Relaxed structures from a DFT study of Sc on In's site at the coherent twin boundary on (111) in InP (F-43m); a rotation twin

They can include metastable forms, forms that only their symmetry keeps from distorting, and reference structures, such as a clean host or a free molecule. Many lattices were held, and may come from another functional. Learned potentials proposed many of the starting structures, and made any amorphous part.

A periodic cell with the fault and a point defect at one site (119 In, 120 P and 1 Sc atoms), relaxed in r2SCAN:
240
Lattice="12.6145 -7.283 0 0 14.566 0 0 0 34.3467" pbc="T T T"
P 6.308 -3.641 2.567
P 10.511 -3.64 2.565
P 0.002 0.001 2.569
P 4.205 0.001 2.569
P 8.41 0 2.567
P 2.104 3.64 2.569
P 6.311 3.643 2.564
P 10.514 3.642 2.567
P 0.002 7.283 2.567
P 4.205 7.282 2.567
P 8.411 7.283 2.567
P 2.104 10.922 2.564
In 8.41 -4.855 3.424
In 12.611 -4.852 3.427
In 6.308 -1.213 3.427
In 10.513 -1.213 3.424
In 4.212 2.431 3.427
In 8.412 2.428 3.424
In 2.104 6.068 3.427
In 6.309 6.07 3.424
In 10.514 6.07 3.426
In 0.001 9.711 3.424
In 4.207 9.71 3.424
In 2.104 13.345 3.427
P 8.408 -4.855 5.999
P 2.105 -1.2 6.005
P 6.307 -1.213 6.001
P 10.51 -1.211 5.999
P 0.014 2.421 6.004
P 4.194 2.421 6.004
P 8.414 2.429 5.998
P 2.104 6.067 6.001
P 6.311 6.071 5.999
P 10.515 6.07 6.001
P 0 9.707 5.999
P 4.207 9.706 5.999
In 10.512 -6.063 6.858
In 8.409 -2.427 6.862
In 12.609 -2.429 6.858
Sc 2.104 1.214 6.868
In 6.311 1.22 6.858
In 10.513 1.214 6.865
In 4.212 4.854 6.858
In 8.412 4.856 6.862
In 2.103 8.495 6.862
In 6.309 8.496 6.865
In 0.006 12.134 6.858
In 4.202 12.133 6.858
P 10.514 -6.068 9.441
P 4.203 -2.428 9.442
P 8.41 -2.428 9.443
P 2.103 1.213 9.427
P 6.307 1.216 9.441
P 10.513 1.214 9.445
P -0.001 4.853 9.441
P 4.207 4.853 9.442
P 8.411 4.855 9.443
P 2.103 8.496 9.443
P 6.308 8.496 9.445
P 0.003 12.138 9.441
In 8.412 -4.856 10.3
In 2.103 -1.212 10.305
In 6.306 -1.213 10.296
In 10.513 -1.215 10.3
In 0.003 2.426 10.305
In 4.203 2.426 10.305
In 8.409 2.427 10.3
In 2.103 6.067 10.296
In 6.307 6.068 10.3
In 10.514 6.069 10.296
In 0.001 9.711 10.299
In 4.205 9.711 10.3
P 8.41 -4.855 12.874
P 6.307 -1.214 12.872
P 10.512 -1.214 12.874
P -0.001 2.428 12.878
P 4.207 2.428 12.879
P 8.41 2.427 12.874
P 2.103 6.068 12.872
P 6.308 6.069 12.874
P 10.513 6.069 12.872
P 0 9.71 12.874
P 4.205 9.71 12.874
P 2.103 13.35 12.879
In 6.307 -3.641 13.731
In 10.51 -3.641 13.733
In -0.001 -0.001 13.732
In 4.205 -0.001 13.733
In 8.409 0 13.731
In 2.103 3.642 13.732
In 6.309 3.642 13.734
In 10.512 3.642 13.731
In 0.001 7.282 13.731
In 4.205 7.282 13.731
In 8.411 7.283 13.731
In 2.102 10.922 13.733
P 6.307 -3.642 16.306
P 10.512 -3.641 16.308
P 0 0 16.308
P 4.205 0 16.308
P 8.409 0 16.307
P 2.102 3.642 16.308
P 6.307 3.641 16.309
P 10.512 3.641 16.307
P 0 7.283 16.307
P 4.204 7.283 16.307
P 8.41 7.283 16.307
P 2.102 10.924 16.308
In 10.512 -6.07 17.166
In 4.205 -2.428 17.166
In 8.409 -2.428 17.166
In 2.102 1.213 17.166
In 6.307 1.213 17.166
In 10.512 1.213 17.165
In 0 4.855 17.166
In 4.204 4.855 17.166
In 8.41 4.855 17.166
In 2.102 8.496 17.166
In 6.307 8.497 17.165
In -0.001 12.138 17.166
P 10.512 -6.069 19.741
P 4.204 -2.428 19.741
P 8.409 -2.428 19.741
P 2.102 1.214 19.741
P 6.307 1.214 19.741
P 10.512 1.214 19.74
P 0 4.855 19.741
P 4.204 4.855 19.741
P 8.409 4.855 19.741
P 2.102 8.497 19.741
P 6.307 8.497 19.74
P -0.001 12.138 19.741
In 8.409 -4.856 20.599
In 2.102 -1.214 20.599
In 6.307 -1.214 20.599
In 10.511 -1.214 20.599
In -0.001 2.428 20.599
In 4.204 2.427 20.599
In 8.409 2.427 20.599
In 2.102 6.069 20.599
In 6.307 6.069 20.599
In 10.511 6.069 20.599
In -0.001 9.71 20.599
In 4.204 9.71 20.599
P 8.409 -4.855 23.173
P 2.102 -1.214 23.173
P 6.307 -1.214 23.174
P 10.511 -1.214 23.173
P -0.001 2.428 23.173
P 4.204 2.428 23.173
P 8.409 2.428 23.173
P 2.102 6.069 23.174
P 6.307 6.069 23.173
P 10.511 6.069 23.174
P -0.001 9.711 23.173
P 4.204 9.711 23.173
In 6.306 -3.642 24.036
In 10.511 -3.641 24.035
In -0.001 0 24.036
In 4.204 0 24.036
In 8.409 0 24.036
In 2.102 3.641 24.036
In 6.306 3.642 24.035
In 10.511 3.641 24.036
In -0.001 7.283 24.036
In 4.204 7.283 24.035
In 8.409 7.283 24.035
In 2.102 10.924 24.035
P 6.307 -3.641 26.617
P 10.512 -3.641 26.617
P 0 0 26.617
P 4.204 0 26.617
P 8.409 0 26.617
P 2.102 3.642 26.617
P 6.307 3.642 26.617
P 10.512 3.642 26.617
P 0 7.283 26.617
P 4.205 7.283 26.617
P 8.409 7.283 26.617
P 2.102 10.925 26.617
In 8.409 -4.855 27.474
In 2.102 -1.214 27.474
In 6.307 -1.214 27.473
In 10.512 -1.214 27.474
In 0 2.428 27.474
In 4.205 2.428 27.474
In 8.409 2.428 27.473
In 2.102 6.069 27.473
In 6.307 6.069 27.473
In 10.512 6.069 27.473
In 0 9.711 27.474
In 4.205 9.711 27.474
P 8.409 -4.855 30.048
P 2.102 -1.213 30.048
P 6.307 -1.213 30.048
P 10.512 -1.214 30.048
P 0 2.428 30.048
P 4.204 2.428 30.048
P 8.409 2.428 30.048
P 2.102 6.069 30.048
P 6.307 6.069 30.048
P 10.512 6.07 30.048
P 0 9.711 30.048
P 4.205 9.711 30.048
In 10.512 -6.069 30.906
In 4.205 -2.427 30.906
In 8.409 -2.427 30.905
In 2.102 1.214 30.907
In 6.307 1.214 30.906
In 10.512 1.214 30.906
In 0 4.856 30.906
In 4.205 4.856 30.906
In 8.41 4.856 30.905
In 2.102 8.497 30.905
In 6.307 8.497 30.906
In 0 12.139 30.906
P 10.513 -6.069 33.481
P 4.205 -2.427 33.481
P 8.409 -2.427 33.48
P 2.103 1.214 33.482
P 6.307 1.214 33.481
P 10.512 1.214 33.481
P 0.001 4.855 33.481
P 4.205 4.856 33.481
P 8.411 4.856 33.48
P 2.103 8.496 33.48
P 6.308 8.497 33.481
P 0 12.139 33.481
In 6.307 -3.641 34.338
In 10.513 -3.641 34.336
In 0.001 0 34.341
In 4.205 0.001 34.341
In 8.41 0.001 34.339
In 2.103 3.642 34.341
In 6.308 3.642 34.336
In 10.513 3.642 34.338
In 0 7.283 34.338
In 4.206 7.283 34.339
In 8.41 7.284 34.339
In 2.103 10.924 34.336

A periodic cell with the fault and a point defect at one site (119 In, 120 P and 1 Sc atoms), relaxed in r2SCAN:
240
Lattice="12.6145 -7.283 0 0 14.566 0 0 0 34.3467" pbc="T T T"
P 6.307 -3.642 2.567
P 10.512 -3.642 2.568
P 0 0 2.567
P 4.205 0.001 2.569
P 8.409 0 2.568
P 2.103 3.641 2.569
P 6.305 3.64 2.569
P 10.512 3.641 2.568
P -0.001 7.283 2.568
P 4.204 7.283 2.568
P 8.409 7.283 2.567
P 2.103 10.925 2.568
In 8.409 -4.855 3.425
In 2.103 -1.213 3.425
In 6.307 -1.214 3.425
In 10.512 -1.214 3.426
In 0 2.428 3.426
In 4.205 2.428 3.434
In 8.409 2.428 3.426
In 2.102 6.069 3.425
In 6.307 6.069 3.425
In 10.512 6.069 3.425
In 0 9.711 3.426
In 4.205 9.71 3.426
P 8.409 -4.856 6
P 12.612 -4.854 6.001
P 6.307 -1.215 6
P 10.511 -1.214 6
P 4.204 2.428 6.009
P 8.412 2.429 6
P 2.099 6.07 6
P 6.31 6.07 6
P 10.513 6.068 5.999
P 0 9.71 6
P 4.205 9.71 6
P 2.103 13.349 6
In 4.206 -2.429 6.865
In 8.41 -2.428 6.862
In 12.613 -2.427 6.865
In 2.094 1.209 6.866
In 6.316 1.21 6.866
In 10.513 1.214 6.863
In 4.205 4.866 6.865
In 8.411 4.856 6.865
In 2.103 8.498 6.862
In 6.308 8.497 6.862
In 10.511 8.496 6.862
In 0 12.138 6.862
P 4.206 -2.425 9.445
P 8.414 -2.433 9.443
P 2.103 1.215 9.448
P 6.305 1.215 9.447
P 10.518 1.212 9.444
P 0.002 4.854 9.445
P 4.206 4.854 9.446
P 8.409 4.854 9.445
P 12.611 4.851 9.443
P 2.103 8.503 9.444
P 6.308 8.501 9.443
P 10.507 8.493 9.443
In 8.41 -4.857 10.304
In 12.608 -4.861 10.297
In 6.316 -1.216 10.298
In 10.513 -1.216 10.302
Sc 4.204 2.428 10.267
In 8.416 2.422 10.298
In 2.104 6.077 10.298
In 6.306 6.076 10.297
In 10.51 6.067 10.302
In 0 9.71 10.305
In 4.206 9.714 10.302
In 2.096 13.35 10.298
P 4.207 2.429 12.835
P 8.41 -4.857 12.878
P 2.105 -1.212 12.874
P 6.308 -1.214 12.874
P 10.513 -1.215 12.876
P 0.002 2.428 12.874
P 8.41 2.427 12.874
P 2.104 6.069 12.875
P 6.307 6.067 12.873
P 10.513 6.068 12.876
P 0.002 9.711 12.878
P 4.206 9.71 12.876
In 6.308 -3.64 13.732
In 10.514 -3.643 13.732
In 0.001 0 13.731
In 4.206 0.01 13.73
In 8.41 0 13.731
In 2.111 3.637 13.73
In 6.301 3.637 13.731
In 10.511 3.64 13.732
In 0.002 7.282 13.732
In 4.205 7.282 13.732
In 8.409 7.28 13.732
In 2.104 10.927 13.732
P 6.308 -3.642 16.308
P 10.513 -3.642 16.307
P 0 0 16.307
P 4.205 0 16.305
P 8.411 -0.001 16.306
P 2.103 3.642 16.305
P 6.308 3.642 16.305
P 10.513 3.642 16.307
P 0.001 7.283 16.307
P 4.205 7.284 16.308
P 8.409 7.282 16.307
P 2.103 10.926 16.307
In 10.512 -6.07 17.165
In 4.206 -2.427 17.165
In 8.41 -2.428 17.165
In 2.103 1.214 17.164
In 6.308 1.214 17.163
In 10.513 1.214 17.165
In 0 4.856 17.165
In 4.205 4.856 17.163
In 8.41 4.855 17.165
In 2.103 8.498 17.166
In 6.308 8.497 17.166
In 0 12.139 17.166
P 10.512 -6.07 19.74
P 4.205 -2.427 19.74
P 8.41 -2.428 19.741
P 2.103 1.214 19.739
P 6.307 1.214 19.738
P 10.513 1.214 19.74
P 0.001 4.855 19.74
P 4.204 4.855 19.739
P 8.409 4.855 19.74
P 2.103 8.497 19.741
P 6.307 8.497 19.741
P 0 12.138 19.741
In 8.41 -4.856 20.599
In 2.102 -1.213 20.598
In 6.308 -1.213 20.598
In 10.512 -1.214 20.598
In 0 2.427 20.598
In 4.205 2.428 20.598
In 8.41 2.427 20.598
In 2.103 6.069 20.598
In 6.307 6.069 20.598
In 10.512 6.069 20.599
In 0 9.711 20.599
In 4.205 9.711 20.599
P 8.409 -4.855 23.173
P 2.102 -1.213 23.173
P 6.307 -1.214 23.172
P 10.512 -1.214 23.173
P 0 2.428 23.173
P 4.204 2.428 23.172
P 8.409 2.427 23.172
P 2.102 6.069 23.173
P 6.307 6.069 23.173
P 10.512 6.069 23.173
P 0 9.711 23.173
P 4.205 9.711 23.173
In 6.307 -3.641 24.035
In 10.512 -3.642 24.035
In -0.001 0 24.035
In 4.205 0 24.035
In 8.409 0 24.035
In 2.102 3.641 24.035
In 6.307 3.641 24.035
In 10.511 3.641 24.035
In 0 7.283 24.035
In 4.204 7.283 24.035
In 8.409 7.283 24.035
In 2.102 10.925 24.035
P 6.307 -3.642 26.617
P 10.512 -3.642 26.617
P 0 0 26.617
P 4.204 0 26.617
P 8.409 0 26.617
P 2.102 3.641 26.617
P 6.307 3.641 26.617
P 10.512 3.641 26.617
P 0 7.283 26.617
P 4.204 7.283 26.617
P 8.409 7.283 26.617
P 2.102 10.924 26.617
In 8.409 -4.855 27.473
In 2.102 -1.214 27.474
In 6.307 -1.214 27.473
In 10.512 -1.214 27.473
In 0 2.428 27.474
In 4.205 2.428 27.474
In 8.409 2.427 27.473
In 2.102 6.069 27.474
In 6.307 6.069 27.474
In 10.512 6.069 27.473
In 0 9.711 27.474
In 4.205 9.711 27.473
P 8.409 -4.856 30.048
P 2.102 -1.214 30.048
P 6.307 -1.214 30.048
P 10.512 -1.214 30.048
P 0 2.427 30.048
P 4.204 2.427 30.048
P 8.409 2.427 30.048
P 2.102 6.069 30.049
P 6.307 6.069 30.048
P 10.511 6.069 30.048
P 0 9.71 30.048
P 4.204 9.711 30.048
In 10.512 -6.069 30.906
In 4.204 -2.428 30.906
In 8.409 -2.428 30.906
In 2.102 1.214 30.906
In 6.307 1.214 30.907
In 10.512 1.214 30.906
In 0 4.855 30.906
In 4.204 4.855 30.907
In 8.409 4.855 30.906
In 2.102 8.497 30.906
In 6.307 8.497 30.906
In 0 12.138 30.906
P 10.512 -6.069 33.481
P 4.204 -2.427 33.481
P 8.409 -2.428 33.481
P 2.102 1.214 33.482
P 6.307 1.213 33.482
P 10.512 1.214 33.481
P 0 4.855 33.482
P 4.204 4.855 33.482
P 8.409 4.855 33.482
P 2.102 8.497 33.481
P 6.307 8.496 33.481
P 0 12.138 33.481
In 6.307 -3.642 34.339
In 10.512 -3.642 34.339
In 0 0 34.339
In 4.205 0 34.34
In 8.41 0 34.339
In 2.102 3.641 34.341
In 6.307 3.641 34.341
In 10.512 3.641 34.339
In 0 7.283 34.339
In 4.205 7.283 34.339
In 8.409 7.283 34.339
In 2.102 10.925 34.339

A periodic cell with the fault and a point defect at one site (119 In, 120 P and 1 Sc atoms), relaxed in r2SCAN:
240
Lattice="12.6145 -7.283 0 0 14.566 0 0 0 34.3467" pbc="T T T"
P 10.51 -3.641 2.567
P 0.002 0 2.568
P 4.205 0.013 2.572
P 8.409 0 2.568
P 12.613 0.002 2.567
P 2.116 3.634 2.572
P 6.296 3.634 2.572
P 10.516 3.642 2.567
P 4.206 7.28 2.568
P 8.413 7.284 2.567
P 2.103 10.92 2.567
P 6.309 10.92 2.567
In 8.411 -4.856 3.428
In 6.304 -1.219 3.421
In 10.511 -1.213 3.426
In 0 2.432 3.421
Sc 4.206 2.427 3.427
In 8.412 2.432 3.421
In 2.098 6.068 3.421
In 6.313 6.067 3.421
In 10.515 6.069 3.426
In 0.001 9.71 3.428
In 4.206 9.708 3.426
In 2.107 13.347 3.421
P 8.41 -4.855 6.001
P 2.103 -1.212 5.998
P 6.307 -1.212 5.998
P 10.513 -1.213 6
P 0.002 2.428 5.998
P 4.205 2.428 5.987
P 8.408 2.428 5.998
P 2.104 6.068 5.998
P 6.306 6.068 5.999
P 10.512 6.069 6
P 0.001 9.711 6.001
P 4.205 9.711 6
In 10.514 -6.068 6.861
In 4.205 -2.426 6.861
In 8.409 -2.426 6.861
In 2.106 1.216 6.868
In 6.305 1.216 6.868
In 10.511 1.215 6.861
In 0.001 4.856 6.861
In 4.205 4.852 6.868
In 8.409 4.855 6.861
In 2.103 8.496 6.861
In 6.307 8.496 6.861
In 0.002 12.14 6.861
P 10.512 -6.068 9.443
P 4.205 -2.426 9.443
P 8.41 -2.426 9.442
P 2.101 1.214 9.447
P 6.309 1.214 9.447
P 10.512 1.215 9.443
P 0 4.857 9.443
P 4.205 4.859 9.447
P 8.409 4.857 9.443
P 2.102 8.499 9.443
P 6.307 8.499 9.443
P -0.001 12.14 9.443
In 8.409 -4.854 10.299
In 12.612 -4.853 10.3
In 2.102 -1.215 10.3
In 6.307 -1.215 10.3
In 10.512 -1.212 10.299
In 4.204 2.429 10.297
In 8.411 2.43 10.3
In 2.101 6.072 10.3
In 6.308 6.072 10.3
In 10.512 6.071 10.299
In 0 9.712 10.299
In 4.204 9.712 10.299
P 8.409 -4.853 12.874
P 2.102 -1.212 12.875
P 6.307 -1.212 12.875
P 10.511 -1.212 12.874
P -0.001 2.43 12.875
P 4.204 2.43 12.872
P 8.409 2.43 12.875
P 2.102 6.071 12.875
P 6.307 6.071 12.875
P 10.511 6.071 12.874
P -0.001 9.713 12.874
P 4.204 9.713 12.874
In 6.306 -3.64 13.732
In 10.511 -3.639 13.732
In -0.001 0.002 13.732
In 4.204 0.002 13.731
In 8.409 0.002 13.732
In 2.102 3.643 13.731
In 6.306 3.643 13.731
In 10.511 3.644 13.732
In -0.001 7.285 13.732
In 4.204 7.285 13.732
In 8.409 7.285 13.732
In 2.101 10.926 13.732
P 6.306 -3.64 16.307
P 10.511 -3.639 16.307
P -0.001 0.002 16.307
P 4.204 0.002 16.306
P 8.409 0.002 16.307
P 2.102 3.643 16.306
P 6.306 3.643 16.306
P 10.511 3.643 16.307
P -0.001 7.285 16.307
P 4.204 7.285 16.307
P 8.409 7.285 16.307
P 2.101 10.926 16.307
In 10.511 -6.067 17.165
In 4.204 -2.426 17.165
In 8.408 -2.426 17.165
In 2.101 1.216 17.165
In 6.306 1.216 17.165
In 10.511 1.216 17.165
In -0.001 4.857 17.165
In 4.204 4.857 17.165
In 8.408 4.857 17.165
In 2.101 8.498 17.165
In 6.306 8.499 17.165
In -0.001 12.14 17.165
P 10.511 -6.068 19.74
P 4.204 -2.427 19.74
P 8.409 -2.427 19.741
P 2.102 1.215 19.74
P 6.307 1.215 19.74
P 10.511 1.215 19.74
P -0.001 4.856 19.74
P 4.204 4.856 19.74
P 8.409 4.856 19.74
P 2.102 8.498 19.741
P 6.307 8.498 19.741
P -0.001 12.139 19.741
In 8.409 -4.855 20.598
In 2.102 -1.213 20.598
In 6.306 -1.213 20.598
In 10.511 -1.213 20.598
In -0.001 2.429 20.598
In 4.204 2.428 20.598
In 8.409 2.429 20.598
In 2.102 6.07 20.598
In 6.307 6.07 20.598
In 10.511 6.07 20.598
In -0.001 9.712 20.598
In 4.204 9.712 20.598
P 8.41 -4.855 23.173
P 2.103 -1.214 23.172
P 6.307 -1.214 23.173
P 10.512 -1.214 23.173
P 0 2.428 23.172
P 4.205 2.427 23.172
P 8.41 2.428 23.172
P 2.102 6.069 23.172
P 6.307 6.069 23.172
P 10.512 6.069 23.173
P 0 9.711 23.173
P 4.205 9.711 23.173
In 6.307 -3.642 24.035
In 10.512 -3.642 24.035
In 0 0 24.035
In 4.205 0 24.035
In 8.41 0 24.035
In 2.102 3.641 24.035
In 6.307 3.641 24.035
In 10.512 3.641 24.035
In 0 7.283 24.035
In 4.205 7.283 24.035
In 8.409 7.283 24.035
In 2.102 10.924 24.035
P 6.308 -3.643 26.617
P 10.513 -3.643 26.616
P 0.001 -0.001 26.616
P 4.206 -0.001 26.616
P 8.411 -0.001 26.616
P 2.103 3.64 26.616
P 6.308 3.64 26.616
P 10.513 3.64 26.616
P 0.001 7.282 26.617
P 4.206 7.282 26.616
P 8.41 7.281 26.616
P 2.103 10.923 26.616
In 8.411 -4.857 27.473
In 2.103 -1.215 27.473
In 6.308 -1.215 27.473
In 10.513 -1.215 27.473
In 0.001 2.426 27.473
In 4.206 2.426 27.474
In 8.41 2.426 27.473
In 2.104 6.068 27.473
In 6.308 6.068 27.473
In 10.513 6.068 27.472
In 0.001 9.709 27.473
In 4.206 9.709 27.473
P 2.103 -1.215 30.047
P 6.309 -1.215 30.048
P 10.513 -1.216 30.047
P 0.001 2.425 30.048
P 4.206 2.425 30.048
P 8.41 2.425 30.047
P 2.104 6.067 30.047
P 6.307 6.067 30.047
P 10.513 6.067 30.047
P 0.001 9.709 30.048
P 4.206 9.708 30.047
P 8.411 9.708 30.048
In 10.513 -6.071 30.905
In 8.411 -2.43 30.905
In 2.104 1.212 30.908
In 6.308 1.212 30.908
In 10.513 1.212 30.905
In 0.001 4.853 30.902
In 4.206 4.853 30.908
In 8.411 4.853 30.902
In 2.104 8.495 30.905
In 6.309 8.494 30.905
In 0.001 12.136 30.905
In 4.206 12.136 30.902
P 8.411 -2.429 33.481
P 2.105 1.212 33.482
P 6.307 1.212 33.482
P 10.513 1.211 33.481
P -0.001 4.855 33.477
P 4.206 4.852 33.482
P 8.413 4.854 33.477
P 2.104 8.495 33.481
P 6.308 8.495 33.481
P 10.513 8.494 33.481
P 0.001 12.137 33.481
P 4.206 12.134 33.477
In 6.309 -3.643 34.338
In 10.513 -3.644 34.338
In 0.002 -0.001 34.339
In 4.206 -0.008 34.341
In 8.41 -0.001 34.339
In 2.098 3.643 34.341
In 6.314 3.643 34.341
In 10.513 3.639 34.338
In 0.002 7.282 34.338
In 4.206 7.28 34.339
In 8.41 7.281 34.338
In 2.103 10.923 34.338

A periodic cell with the fault and a point defect at one site (119 In, 120 P and 1 Sc atoms), relaxed in r2SCAN:
240
Lattice="12.6145 -7.283 0 0 14.566 0 0 0 34.3467" pbc="T T T"
P 6.307 -3.642 2.567
P 10.512 -3.642 2.568
P 0 0 2.567
P 4.205 0 2.568
P 8.41 0 2.567
P 2.102 3.641 2.567
P 6.307 3.641 2.567
P 10.512 3.642 2.568
P 0 7.283 2.567
P 4.205 7.283 2.567
P 8.41 7.283 2.568
P 2.102 10.925 2.568
In 8.41 -4.856 3.426
In 2.102 -1.214 3.426
In 6.307 -1.214 3.425
In 10.512 -1.214 3.425
In 0 2.427 3.426
In 4.205 2.427 3.426
In 8.41 2.427 3.425
In 2.103 6.069 3.425
In 6.307 6.069 3.425
In 10.512 6.069 3.426
In 0 9.711 3.426
In 4.205 9.71 3.425
P 8.411 -4.855 6
P 2.103 -1.214 6.001
P 6.308 -1.214 5.999
P 10.512 -1.213 5.999
P 0 2.427 6.001
P 4.205 2.427 6
P 8.41 2.427 5.999
P 2.103 6.07 5.999
P 6.307 6.07 5.999
P 10.513 6.07 6.001
P 0 9.712 6.001
P 4.205 9.71 5.999
In 10.513 -6.069 6.865
In 4.206 -2.428 6.86
In 8.411 -2.428 6.862
In 2.103 1.214 6.865
In 6.307 1.214 6.862
In 10.512 1.214 6.862
In 0 4.856 6.86
In 4.205 4.855 6.862
In 8.41 4.856 6.859
In 2.103 8.497 6.862
In 6.308 8.497 6.862
In 0.001 12.139 6.865
P 10.515 -6.07 9.446
P 4.208 -2.429 9.441
P 8.41 -2.428 9.444
P 2.102 1.213 9.446
P 6.307 1.214 9.444
P 10.513 1.214 9.444
P 0 4.858 9.441
P 4.205 4.855 9.444
P 8.408 4.854 9.44
P 2.102 8.497 9.444
P 6.309 8.497 9.444
P 0.001 12.14 9.446
In 8.412 -4.856 10.301
In 2.109 -1.217 10.303
In 6.308 -1.213 10.3
In 10.512 -1.214 10.3
In 0.001 2.434 10.303
In 4.205 2.428 10.301
In 8.41 2.428 10.3
In 2.103 6.069 10.3
In 6.307 6.07 10.299
In 10.506 6.066 10.303
In 0 9.712 10.301
In 4.205 9.71 10.3
P 8.412 -4.856 12.876
P 2.092 -1.207 12.88
P 6.31 -1.215 12.875
P 10.511 -1.21 12.874
P 0.001 2.415 12.881
P 4.204 2.427 12.876
P 8.407 2.426 12.874
P 2.103 6.073 12.875
P 6.304 6.068 12.874
P 10.523 6.075 12.88
P 0 9.713 12.876
P 4.208 9.708 12.874
In 6.31 -3.643 13.733
In 10.516 -3.637 13.73
Sc 0 0 13.733
In 4.207 -0.005 13.729
In 8.41 0 13.735
In 2.1 3.646 13.73
In 6.306 3.641 13.733
In 10.506 3.642 13.729
In 0 7.285 13.733
In 4.205 7.283 13.735
In 8.408 7.278 13.729
In 2.108 10.925 13.729
P 6.308 -3.641 16.308
P 10.513 -3.643 16.307
P 4.203 0 16.307
P 8.41 0 16.309
P 2.102 3.64 16.307
P 6.307 3.641 16.308
P 10.513 3.643 16.307
P 0 7.283 16.308
P 4.205 7.284 16.309
P 8.412 7.283 16.306
P 2.102 10.926 16.306
P -0.001 14.565 16.294
In 10.516 -6.071 17.171
In 4.204 -2.428 17.165
In 8.411 -2.429 17.165
In 2.099 1.212 17.171
In 6.305 1.213 17.165
In 10.512 1.215 17.165
In 0 4.855 17.165
In 4.204 4.855 17.165
In 8.41 4.855 17.165
In 2.102 8.498 17.165
In 6.309 8.496 17.165
In 0 12.141 17.171
P 10.51 -6.068 19.745
P 4.205 -2.428 19.741
P 8.409 -2.428 19.741
P 2.104 1.215 19.745
P 6.307 1.213 19.741
P 10.511 1.213 19.741
P 0 4.856 19.741
P 4.205 4.856 19.741
P 8.409 4.855 19.741
P 2.102 8.497 19.741
P 6.307 8.497 19.741
P 0 12.136 19.745
In 8.407 -4.854 20.6
In 2.103 -1.214 20.599
In 6.307 -1.214 20.599
In 10.512 -1.214 20.599
In 0 2.428 20.599
In 4.207 2.429 20.6
In 8.409 2.428 20.598
In 2.102 6.069 20.599
In 6.307 6.069 20.598
In 10.511 6.069 20.599
In -0.001 9.708 20.6
In 4.204 9.71 20.599
P 8.409 -4.855 23.174
P 2.102 -1.214 23.173
P 6.307 -1.214 23.173
P 10.511 -1.214 23.173
P 0 2.427 23.173
P 4.205 2.427 23.174
P 8.409 2.427 23.173
P 2.102 6.069 23.173
P 6.307 6.069 23.173
P 10.512 6.069 23.173
P -0.001 9.71 23.174
P 4.204 9.71 23.173
In 6.306 -3.642 24.036
In 10.512 -3.642 24.036
In -0.001 0 24.036
In 4.204 -0.001 24.036
In 8.409 0 24.036
In 2.102 3.641 24.035
In 6.307 3.641 24.036
In 10.511 3.641 24.035
In -0.001 7.282 24.036
In 4.204 7.283 24.036
In 8.409 7.282 24.035
In 2.102 10.924 24.036
P 6.307 -3.642 26.618
P 10.512 -3.642 26.617
P 0 0 26.617
P 4.204 0 26.617
P 8.409 0 26.617
P 2.102 3.641 26.617
P 6.307 3.641 26.617
P 10.512 3.641 26.617
P -0.001 7.282 26.618
P 4.204 7.283 26.617
P 8.409 7.283 26.617
P 2.102 10.924 26.617
In 8.409 -4.856 27.474
In 2.102 -1.214 27.474
In 6.307 -1.214 27.474
In 10.511 -1.214 27.474
In 0 2.427 27.474
In 4.204 2.427 27.473
In 8.409 2.427 27.474
In 2.102 6.069 27.474
In 6.307 6.069 27.474
In 10.512 6.069 27.473
In 0 9.71 27.474
In 4.204 9.71 27.474
P 8.409 -4.856 30.048
P 2.102 -1.214 30.048
P 6.307 -1.214 30.048
P 10.511 -1.214 30.048
P -0.001 2.427 30.048
P 4.204 2.427 30.048
P 8.409 2.427 30.048
P 2.102 6.069 30.048
P 6.307 6.069 30.048
P 10.511 6.069 30.048
P -0.001 9.71 30.048
P 4.204 9.71 30.048
In 10.512 -6.07 30.906
In 4.204 -2.428 30.906
In 8.409 -2.428 30.906
In 2.102 1.213 30.906
In 6.307 1.213 30.906
In 10.511 1.213 30.906
In -0.001 4.855 30.906
In 4.204 4.855 30.906
In 8.409 4.855 30.906
In 2.102 8.496 30.906
In 6.307 8.496 30.906
In -0.001 12.138 30.906
P 10.512 -6.07 33.481
P 4.204 -2.428 33.481
P 8.409 -2.428 33.481
P 2.102 1.213 33.481
P 6.307 1.213 33.481
P 10.512 1.214 33.481
P -0.001 4.855 33.481
P 4.204 4.855 33.481
P 8.409 4.855 33.481
P 2.102 8.497 33.481
P 6.307 8.496 33.481
P -0.001 12.138 33.481
In 6.307 -3.642 34.339
In 10.512 -3.642 34.339
In 0 0 34.339
In 4.204 0 34.339
In 8.409 0 34.338
In 2.102 3.641 34.339
In 6.307 3.641 34.339
In 10.512 3.641 34.339
In 0 7.283 34.339
In 4.204 7.283 34.338
In 8.409 7.282 34.339
In 2.102 10.924 34.339
